Relaxed crystal structures

Cs4AgF5 (I4), relaxed in r2SCAN:
{"group": "I4", "cell": {"a": 9.066, "c": 5.949}, "sites": [["Cs", "8c", 0.0978, 0.2959, 0], ["Ag", "2a", 0, 0, 0.4716], ["F", "2a", 0, 0, 0.068], ["F", "8c", 0.0867, 0.2616, 0.505]]}

CsAgF5 (P4/mmm), relaxed in r2SCAN:
{"group": "P4/mmm", "cell": {"a": 5.817, "c": 4.18}, "sites": [["Cs", "1d", 0.5, 0.5, 0.5], ["Ag", "1a", 0, 0, 0], ["F", "1b", 0, 0, 0.5], ["F", "4j", 0.2321, 0.2321, 0]]}

CsAg2F7 (Pmc21), relaxed in r2SCAN:
{"group": "Pmc2_1", "cell": {"a": 10.021, "b": 6.081, "c": 5.897}, "sites": [["Cs", "2b", 0.5, 0.7717, 0], ["Ag", "4c", 0.1875, 0.2503, -0.0124], ["F", "2a", 0, 0.1427, -0.045], ["F", "4c", 0.3742, 0.3231, 0.0165], ["F", "4c", 0.1493, 0.4476, 0.2312], ["F", "4c", 0.2398, 0.0512, 0.7475]]}

CsAg2F7 (Cmce), relaxed in r2SCAN:
{"group": "Cmce", "cell": {"a": 14.917, "b": 6.625, "c": 6.624}, "sites": [["Cs", "4b", 0.5, 0, 0], ["Ag", "8d", 0.1365, 0, 0], ["F", "4a", 0, 0, 0], ["F", "8d", 0.2619, 0, 0], ["F", "16g", 0.129, 0.2057, 0.2053]]}
